Relaxed structures: MnIr4Ga3

One point defect at a time was put into MnIr4Ga3: Mn vacancy; Ga-on-Mn antisite; C interstitial. The perfect cell has 32 atoms. Its lattice was held, and the atoms relaxed.

MnIr4Ga3 (I4/mmm), spin-polarized, relaxed in r2SCAN:
{"group": "I4/mmm", "cell": {"a": 4.278, "c": 12.111}, "sites": [["Ga", "2b", 0, 0, 0.5], ["Ga", "4e", 0, 0, 0.2475], ["Ir", "8g", 0, 0.5, 0.1273], ["Mn", "2a", 0, 0, 0]]}

MnIr4Ga3 (I4/mmm), spin-polarized, relaxed in PBEsol:
{"group": "I4/mmm", "cell": {"a": 4.261, "c": 12.036}, "sites": [["Ga", "2b", 0, 0, 0.5], ["Ga", "4e", 0, 0, 0.2474], ["Ir", "8g", 0, 0.5, 0.1261], ["Mn", "2a", 0, 0, 0]]}

A neutral Mn vacancy in MnIr4Ga3 (I4/mmm), 32-atom cell, spin-polarized, relaxed in r2SCAN:
{"group": "I4/mmm", "cell": {"a": 6.05, "c": 24.222}, "sites": [["Ga", "4c", 0, 0.5, 0], ["Ga", "4e", 0, 0, 0.1216], ["Ga", "4e", 0, 0, 0.2496], ["Ga", "4e", 0, 0, 0.3803], ["Ga", "8g", 0, 0.5, 0.1246], ["Ir", "16m", 0.2471, 0.2471, 0.062], ["Ir", "16m", 0.2494, 0.2494, 0.3143], ["Mn", "2b", 0, 0, 0.5], ["Mn", "4d", 0, 0.5, 0.25]]}

A neutral Mn vacancy in MnIr4Ga3 (I4/mmm), 32-atom cell, spin-polarized, relaxed in PBEsol:
{"group": "I4/mmm", "cell": {"a": 6.026, "c": 24.072}, "sites": [["Ga", "4c", 0, 0.5, 0], ["Ga", "4e", 0, 0, 0.1215], ["Ga", "4e", 0, 0, 0.2498], ["Ga", "4e", 0, 0, 0.3798], ["Ga", "8g", 0, 0.5, 0.1247], ["Ir", "16m", 0.2484, 0.2484, 0.0615], ["Ir", "16m", 0.2498, 0.2498, 0.3136], ["Mn", "2b", 0, 0, 0.5], ["Mn", "4d", 0, 0.5, 0.25]]}

A neutral Ga-on-Mn antisite in MnIr4Ga3 (I4/mmm), 32-atom cell, spin-polarized, relaxed in r2SCAN:
{"group": "I4/mmm", "cell": {"a": 6.05, "c": 24.222}, "sites": [["Ga", "2a", 0, 0, 0], ["Ga", "4c", 0, 0.5, 0], ["Ga", "4e", 0, 0, 0.1258], ["Ga", "4e", 0, 0, 0.2499], ["Ga", "4e", 0, 0, 0.377], ["Ga", "8g", 0, 0.5, 0.1264], ["Ir", "16m", 0.247, 0.247, 0.0628], ["Ir", "16m", 0.2492, 0.2492, 0.3139], ["Mn", "2b", 0, 0, 0.5], ["Mn", "4d", 0, 0.5, 0.25]]}

A neutral Ga-on-Mn antisite in MnIr4Ga3 (I4/mmm), 32-atom cell, spin-polarized, relaxed in PBEsol:
{"group": "I4/mmm", "cell": {"a": 6.026, "c": 24.072}, "sites": [["Ga", "2a", 0, 0, 0], ["Ga", "4c", 0, 0.5, 0], ["Ga", "4e", 0, 0, 0.1257], ["Ga", "4e", 0, 0, 0.2499], ["Ga", "4e", 0, 0, 0.3767], ["Ga", "8g", 0, 0.5, 0.1265], ["Ir", "16m", 0.248, 0.248, 0.0627], ["Ir", "16m", 0.2493, 0.2493, 0.3133], ["Mn", "2b", 0, 0, 0.5], ["Mn", "4d", 0, 0.5, 0.25]]}

A neutral C interstitial in MnIr4Ga3 (I4/mmm), 32-atom cell, spin-polarized, relaxed in r2SCAN:
{"group": "Fmmm", "cell": {"a": 8.556, "b": 8.556, "c": 24.222}, "sites": [["C", "4a", 0, 0, 0], ["Ga", "8c", 0, 0.25, 0.25], ["Ga", "8g", 0.2336, 0, 0.5], ["Ga", "16m", 0, 0.2442, 0.3736], ["Ga", "16n", 0.2464, 0, 0.3709], ["Ir", "8i", 0, 0, 0.0781], ["Ir", "8i", 0, 0, 0.1917], ["Ir", "8i", 0, 0, 0.3131], ["Ir", "8i", 0, 0, 0.4358], ["Ir", "16j", 0.25, 0.25, 0.0653], ["Ir", "16j", 0.25, 0.25, 0.1877], ["Mn", "8d", 0.25, 0, 0.25], ["Mn", "8h", 0, 0.2374, 0]]}

A neutral C interstitial in MnIr4Ga3 (I4/mmm), 32-atom cell, spin-polarized, relaxed in PBEsol:
{"group": "Fmmm", "cell": {"a": 8.522, "b": 8.522, "c": 24.072}, "sites": [["C", "4a", 0, 0, 0], ["Ga", "8c", 0, 0.25, 0.25], ["Ga", "8g", 0.2368, 0, 0.5], ["Ga", "16m", 0, 0.243, 0.374], ["Ga", "16n", 0.2455, 0, 0.3712], ["Ir", "8i", 0, 0, 0.079], ["Ir", "8i", 0, 0, 0.1926], ["Ir", "8i", 0, 0, 0.3127], ["Ir", "8i", 0, 0, 0.437], ["Ir", "16j", 0.25, 0.25, 0.0644], ["Ir", "16j", 0.25, 0.25, 0.1881], ["Mn", "8d", 0.25, 0, 0.25], ["Mn", "8h", 0, 0.2317, 0]]}
